Relaxed surfaces of La6TaO12 (R-3)

Miller indices refer to the conventional cell with roughly a = 10.4 Å, c = 9.9 Å. A slab's termination, or an adsorbate's site, needn't be the most stable one. Unless it was free, the lattice is the bulk crystal's, which may come from another functional.

A (21-31) slab (24 La, 48 O and 4 Ta atoms, net moment 4 μB), relaxed in r2SCAN:
76
Lattice="6.8185 0 0 3.0175 13.9972 0 0 0 27.6997" pbc="T T F"
O 6.526 7.916 8.136
O 3.169 9.997 8.178
O 6.598 12.254 8.201
O 3.154 6.162 8.347
O 0.508 0.281 8.704
O 2.935 1.807 8.698
La 7.698 10.031 8.752
La 4.83 0.2 8.941
La 4.103 4.179 9.049
La 4.262 8.114 9.149
La 4.211 11.862 9.05
O 6.008 2.499 9.336
La 7.925 6.298 9.311
Ta 1.124 2 9.39
O 1.637 3.923 9.624
O 5.624 6.045 9.69
O 8.564 11.981 9.745
O 5.538 10.046 9.933
O 8.615 8.451 10.305
O 4.447 0.185 11.163
O 1.192 1.7 11.217
O 4.239 4.167 11.328
O 4.177 12.221 11.381
O 1.422 6.192 11.775
O 3.965 7.757 11.774
La 5.482 2.137 12.054
La 5.696 6.031 12.149
La 8.761 12.295 12.238
La 2.095 3.879 12.31
Ta 2.054 8.102 12.288
La 5.161 10.114 12.261
La 5.34 13.934 12.553
O 6.898 8.373 12.706
O 2.615 9.94 12.74
O 6.64 3.902 13.023
O 6.606 11.977 13.024
O 3.434 1.979 13.24
O 6.565 0.378 13.469
O 2.265 7.683 14.231
O 5.396 6.082 14.46
O 2.19 4.159 14.676
O 5.242 10.081 14.676
O 9.233 12.118 14.96
O 4.949 13.685 14.993
La 6.508 8.124 15.146
La 6.735 4.182 15.389
La 6.687 11.944 15.439
Ta 9.793 13.956 15.412
La 3.087 9.763 15.461
La 3.134 2.03 15.55
La 3.348 5.924 15.646
O 4.866 0.304 15.926
O 0.59 1.869 15.925
O 7.67 9.837 16.318
O 4.591 3.894 16.372
O 7.638 6.361 16.483
O 4.383 7.876 16.537
O 3.232 13.607 17.394
O 6.31 12.013 17.766
O 3.206 2.016 18.01
O 3.283 10.077 17.955
O 7.193 4.138 18.075
Ta 7.706 6.06 18.31
La 0.905 1.763 18.389
O 2.823 5.562 18.364
La 7.636 10.197 18.65
La 7.585 13.944 18.551
La 4.727 3.882 18.651
La 4 7.861 18.758
La 4.15 12.028 18.947
O 5.896 6.254 19.002
O 8.323 7.78 18.996
O 5.676 1.899 19.353
O 5.25 9.804 19.499
O 8.679 12.062 19.522
O 2.305 0.145 19.564

A (0001) slab (24 La, 48 O and 4 Ta atoms, net moment 3.8 μB), relaxed in r2SCAN:
76
Lattice="10.3296 0 0 5.1648 8.9457 0 0 0 27.6696" pbc="T T F"
O 1.713 0.382 7.987
O 9.142 1.293 7.987
O 4.639 7.271 7.987
O 11.641 4.332 8.276
O 8.261 5.643 8.276
O 11.087 7.916 8.276
Ta 0 0 8.837
La 9.533 3.627 8.785
La 12.751 6.443 8.785
La 8.704 7.821 8.785
La 6.868 1.031 9.093
La 2.624 2.482 9.093
La 6.003 5.432 9.093
O 4.41 0.976 9.431
O 7.279 3.332 9.431
O 3.805 4.638 9.431
O 10.845 1.687 10.003
O 6.368 7.656 10.003
O 13.776 8.548 10.003
O 9.759 4.331 11.107
O 12.029 6.286 11.107
O 9.201 7.274 11.107
O 6.538 1.299 11.407
O 3.021 2.635 11.407
O 5.936 5.012 11.407
La 4.358 0.673 12.043
La 7.568 3.437 12.043
La 3.569 4.836 12.043
Ta 10.33 5.964 12.182
La 11.133 2.309 12.35
La 6.762 7.096 12.35
La 13.094 8.487 12.35
O 2.172 0.351 12.879
O 8.94 1.706 12.879
O 4.382 6.889 12.879
O 11.484 4.701 13.242
O 8.658 5.596 13.242
O 10.846 7.595 13.242
O 4.648 1.351 14.427
O 6.836 3.35 14.427
O 4.01 4.245 14.427
O 11.112 2.057 14.791
O 6.555 7.24 14.791
O 13.322 8.595 14.791
La 2.401 0.459 15.32
La 8.732 1.85 15.32
La 4.362 6.637 15.32
Ta 5.165 2.982 15.488
La 11.926 4.11 15.627
La 7.926 5.508 15.627
La 11.137 8.273 15.627
O 9.558 3.933 16.262
O 12.474 6.311 16.262
O 8.957 7.647 16.262
O 6.294 1.672 16.563
O 3.466 2.66 16.563
O 5.735 4.615 16.563
O 1.719 0.397 17.666
O 9.126 1.29 17.666
O 4.649 7.259 17.666
O 11.69 4.308 18.238
O 8.215 5.614 18.238
O 11.084 7.97 18.238
La 9.492 3.514 18.577
La 12.87 6.463 18.577
La 8.627 7.914 18.577
Ta 0 0 18.833
La 6.79 1.124 18.885
La 2.743 2.503 18.885
La 5.961 5.318 18.885
O 4.408 1.03 19.394
O 7.234 3.302 19.394
O 3.853 4.613 19.394
O 10.855 1.675 19.683
O 6.352 7.653 19.683
O 13.781 8.564 19.683

A (10-11) slab (24 La, 48 O and 4 Ta atoms, net moment 2 μB), relaxed in r2SCAN with the first 24 atoms held:
76
Lattice="6.8185 0 0 2.0117 13.4878 0 0 0 28.9243" pbc="T T F"
O 0.194 0.581 12.689
La 1.047 2.996 12.715
O 1.199 7.325 12.689
La 2.053 9.74 12.715
La 4.559 1.395 13.377
La 5.565 8.139 13.377
O 5.651 3.464 13.47
O 6.657 10.208 13.47
O 4.423 6.071 13.707
O 5.428 12.815 13.707
O 2.396 1.84 14.462
O 3.402 8.584 14.462
O 1.168 4.447 14.699
O 2.174 11.191 14.699
La 2.259 6.515 14.792
La 3.265 13.259 14.792
O 5.619 0.586 15.48
La 5.772 4.915 15.454
O 6.625 7.33 15.48
La 6.777 11.659 15.454
O 3.565 4.957 16.233
O 4.571 11.701 16.233
La 2.112 2.986 16.483
La 3.118 9.73 16.483
O 4.338 7.128 7.947
O 3.075 10.291 8.136
O 2.062 3.195 8.155
La 3.132 5.395 8.294
La 4.043 12.166 8.321
O 7.721 6.071 8.906
O 8.681 12.856 8.872
La 6.88 3.862 9.046
La 7.854 10.563 9.102
O 5.579 10.796 9.294
O 4.595 3.834 9.384
La 4.199 8.557 9.659
La 3.153 1.932 9.823
O 1.613 8.64 10.305
O 0.611 1.913 10.361
O 3.972 13.043 10.486
O 2.966 6.261 10.579
Ta 6.784 0.067 10.789
Ta 7.819 6.776 10.781
O 4.898 0.547 10.913
O 5.912 7.26 10.965
O 7.197 4.854 11.216
O 8.2 11.63 11.213
O 3.245 2.932 11.79
La 4.682 4.933 11.754
O 4.264 9.704 11.8
La 5.63 11.613 11.774
O 6.421 3.016 16.989
O 7.442 9.79 16.982
O 1.909 7.382 17.224
O 0.882 0.603 17.259
Ta 5.796 1.107 17.408
Ta 6.823 7.844 17.394
O 3.79 1.566 17.647
O 4.843 8.351 17.621
O 7.177 12.72 17.846
O 6.217 5.991 17.86
La 4.634 12.739 18.327
La 3.657 6.04 18.399
O 3.234 10.766 18.735
O 2.236 3.98 18.751
La 7.778 10.783 19.13
La 6.764 4.033 19.17
O 5.872 1.798 19.277
O 6.916 8.569 19.275
La 3.671 2.527 19.87
La 4.711 9.248 19.872
O 4.719 4.489 19.955
O 5.703 11.272 20.002
O 3.417 7.604 20.294
O 1.947 0.65 20.424
O 1.632 1.709 21.147

A (01-12) slab (18 La, 36 O and 3 Ta atoms, net moment 3 μB), relaxed in r2SCAN:
57
Lattice="6.8185 0 0 0 10.3296 0 0 0 29.687" pbc="T T F"
O 4.031 4.014 7.8
La 3.955 5.902 8.796
O 1.582 6.346 9.097
O 4.118 7.956 9.421
La 3.049 2.592 9.485
O 0.859 3.423 9.583
La 1.94 8.657 10.195
O 5.812 5.662 10.374
O 2.121 0.751 10.467
Ta 0.905 5.19 10.518
O 6.616 9.632 10.575
O 2.946 4.67 10.676
La 6.79 1.63 11.06
O 4.523 2.161 11.266
La 5.492 7.941 11.601
O 1.104 6.85 11.677
O 0.338 4.017 12.123
O 3.302 8.952 12.07
La 4.691 4.355 12.443
La 3.148 0.809 12.908
O 4.421 6.569 13.172
O 0.651 1.144 13.286
O 3.253 2.968 13.805
La 2.255 7.592 13.781
O 6.624 8.655 13.759
La 1.053 3.579 14.44
O 4.876 0.523 14.652
O 5.623 4.394 14.694
Ta 0 0 14.843
O 1.196 5.936 14.993
O 1.942 9.806 15.035
La 5.765 6.75 15.247
O 0.195 1.675 15.928
La 4.563 2.738 15.905
O 3.566 7.361 15.882
O 6.167 9.185 16.401
O 2.398 3.761 16.515
La 3.67 9.521 16.778
La 2.128 5.975 17.244
O 3.516 1.378 17.617
O 6.48 6.312 17.564
O 5.715 3.48 18.01
La 1.326 2.388 18.086
O 2.296 8.169 18.421
La 0.028 8.7 18.627
O 3.872 5.659 19.011
O 0.202 0.697 19.112
Ta 5.913 5.14 19.169
O 4.697 9.579 19.22
O 1.006 4.668 19.313
La 4.878 1.673 19.492
O 5.96 6.906 20.104
La 3.769 7.737 20.201
O 2.7 2.374 20.266
O 5.236 3.983 20.589
La 2.863 4.427 20.891
O 2.788 6.316 21.887

A (10-10) slab (24 La, 48 O and 4 Ta atoms, net moment 3.9 μB), relaxed in r2SCAN:
76
Lattice="9.9159 0 0 0 10.3296 0 0 0 27.2696" pbc="T T F"
O 6.748 1.058 7.814
La 6.135 3.601 7.928
O 3.947 3.643 7.975
O 5.619 5.877 8.126
O 0.882 5.805 8.164
La 3.268 5.878 8.592
La 0.228 7.954 8.781
O 7.793 8.898 8.832
O 2.536 8.061 8.854
O 0.815 2.18 9.532
Ta 6.732 10.322 9.467
O 5.572 1.726 9.596
La 3.129 2.446 9.769
O 7.306 4.295 9.755
La 9.819 4.325 9.773
La 6.692 6.75 10.033
O 5.509 9.184 10.34
O 9.145 6.562 10.353
O 2.238 4.623 10.522
O 0.686 8.975 10.839
O 7.705 0.597 10.937
O 4.356 6.288 10.853
La 3.128 8.695 11.015
O 2.624 0.734 11.234
La 0.222 0.871 11.473
La 6.748 2.879 11.712
O 9.183 3.095 11.771
O 4.346 3.463 11.775
Ta 3.294 5.193 12.193
O 7.197 7.275 12.336
O 2.196 6.815 12.477
La 9.713 7.551 12.525
La 6.464 9.472 12.936
O 4.051 9.489 13.106
La 3.484 1.548 13.3
O 5.937 1.369 13.392
O 2.258 4.003 13.436
O 8.858 9.756 13.504
O 1.047 1.162 13.833
O 4.363 5.738 13.765
O 7.284 3.795 13.877
La 9.737 3.617 13.97
O 9.17 6.006 14.163
La 6.757 6.023 14.333
La 3.508 7.943 14.745
O 1.11 8.68 14.792
O 6.025 8.219 14.934
Ta 0.011 10.301 15.077
O 8.875 1.702 15.495
O 4.038 2.069 15.499
La 6.473 2.286 15.557
La 3.083 4.294 15.796
O 0.681 4.431 16.036
O 5.516 4.567 16.333
La 0.177 6.799 16.255
O 2.619 6.519 16.43
O 8.865 9.206 16.417
O 1.067 0.541 16.748
O 7.712 6.311 16.929
O 4.076 8.933 16.916
La 6.529 8.745 17.237
La 3.402 0.84 17.497
O 5.915 0.87 17.515
La 0.176 2.719 17.501
O 2.49 2.985 17.738
O 7.649 3.439 17.674
Ta 6.489 5.172 17.803
O 5.429 6.596 18.437
O 0.769 7.433 18.416
La 3.078 7.541 18.488
La 0.038 9.617 18.678
O 7.602 9.617 19.144
O 2.423 9.689 19.106
O 9.274 1.522 19.294
La 7.086 1.564 19.342
O 6.473 4.106 19.456
